Relaxed structures: Ge/In0.5625Ga0.4375P on Ge(110)

Each layer is strained to the substrate's lattice, and an alloy is one quasirandom cell.

A superlattice of the two layers (Ga14Ge64In18P32), relaxed in r2SCAN:
128
Lattice="7.9903 0 0 0 11.3 0 0 0 32.1206" pbc="T T T"
Ge 2.002 4.307 0.921
Ge 5.983 4.273 0.921
Ge 4.011 5.71 0.949
Ge 5.978 9.953 0.923
Ge 4.011 0.108 0.991
Ge 7.966 0.109 0.989
Ge 7.969 5.711 0.986
Ge 1.999 10.035 1.019
Ge 3.993 7.209 2.918
Ge 7.985 7.194 2.949
Ge 3.997 1.573 2.956
Ge 7.978 1.555 2.968
Ge 1.988 2.975 2.97
Ge 5.992 2.976 2.987
Ge 1.989 8.623 2.997
Ge 5.994 8.622 2.968
Ge 3.988 0.134 4.942
Ge 3.987 5.795 4.935
Ge 7.987 0.133 4.96
Ge 1.992 4.377 4.972
Ge 5.988 4.388 4.979
Ge 7.989 5.794 4.955
Ge 1.993 10.015 5
Ge 5.987 10.021 4.974
Ge 3.991 1.552 6.939
Ge 7.985 1.556 6.951
Ge 1.995 2.968 6.97
Ge 5.986 2.969 6.976
Ge 3.99 7.196 6.954
Ge 7.986 7.204 6.951
Ge 1.995 8.612 6.996
Ge 5.985 8.613 6.974
Ge 3.993 0.144 8.937
Ge 7.985 0.141 8.945
Ge 7.985 5.788 8.941
Ge 1.993 4.375 8.974
Ge 5.989 4.372 8.989
Ge 3.992 5.789 8.965
Ge 1.995 10.033 8.984
Ge 5.987 10.029 8.971
Ge 7.987 1.538 10.946
Ge 3.992 1.551 10.931
Ge 7.986 7.208 10.923
Ge 1.992 2.958 10.973
Ge 5.992 2.958 10.999
Ge 3.993 7.211 10.964
Ge 1.993 8.621 10.983
Ge 5.991 8.622 10.977
Ge 3.992 0.143 12.92
Ge -0.001 5.802 12.907
Ge 0 0.143 12.951
Ge 1.996 4.398 12.957
Ge 5.99 4.401 12.993
Ge 3.992 5.802 12.966
Ge 2.004 10.022 12.996
Ge 5.984 10.03 12.989
Ge 3.995 1.534 14.909
Ge 0.001 1.557 14.934
Ge 2.014 2.939 14.923
Ge 7.986 7.153 14.916
Ge 2.02 8.517 14.95
Ge 5.973 8.519 14.935
Ge 5.977 2.937 14.973
Ge 4.004 7.071 15.056
P 2.094 4.15 16.935
P 2.004 9.742 16.939
P 5.985 9.706 16.945
Ga 4.016 5.532 17.006
In 7.965 5.557 16.954
In 4.012 11.265 16.959
In 7.971 11.258 16.958
P 5.893 4.071 17.057
P 7.888 1.383 19.042
In 2.053 2.708 19.048
Ga 5.936 2.692 19.048
In 2.07 8.308 19.02
P 4.101 1.228 19.15
P 4.001 6.688 19.089
P 0.009 6.903 19.073
In 5.935 8.305 19.066
P 5.902 4.003 21.048
P 2.111 9.871 21.013
Ga 4.039 5.445 21.114
In 7.959 5.458 21.105
Ga 4.037 11.218 21.112
In 7.957 11.224 21.099
P 2.1 4.116 21.158
P 5.885 9.749 21.166
P 3.999 1.353 22.997
Ga 2.053 2.726 23.049
Ga 5.948 2.711 23.045
In 2.058 8.32 23.013
P 0.007 1.494 23.079
P 4.107 6.811 23.075
P 7.889 7.009 23.071
Ga 5.941 8.311 23.05
P 2.107 4.098 24.967
Ga 4.036 5.446 25.047
P 5.976 9.656 24.973
P 5.891 3.989 25.066
In 7.96 5.468 25.07
P 2.002 9.767 25.062
In 4.026 11.221 25.08
In 7.949 11.224 25.062
P 7.884 1.397 27.114
In 2.051 2.725 27.104
Ga 5.941 2.712 27.09
P 4.006 6.683 27.092
In 2.07 8.308 27.098
In 5.942 8.307 27.107
P 4.107 1.254 27.229
P 0.011 6.886 27.152
P 5.905 3.997 29.086
Ga 4.038 5.441 29.132
P 2.109 9.88 29.07
P 2.098 4.104 29.225
In 7.96 5.458 29.208
P 5.895 9.751 29.198
Ga 4.04 11.215 29.189
In 7.959 11.223 29.163
P 4.091 6.912 31.037
P 4 1.355 31.109
Ga 5.958 2.753 31.108
In 2.04 8.423 31.127
Ga 5.944 8.403 31.14
P 0.003 1.467 31.184
Ga 2.042 2.755 31.152
P 7.891 7.041 31.177
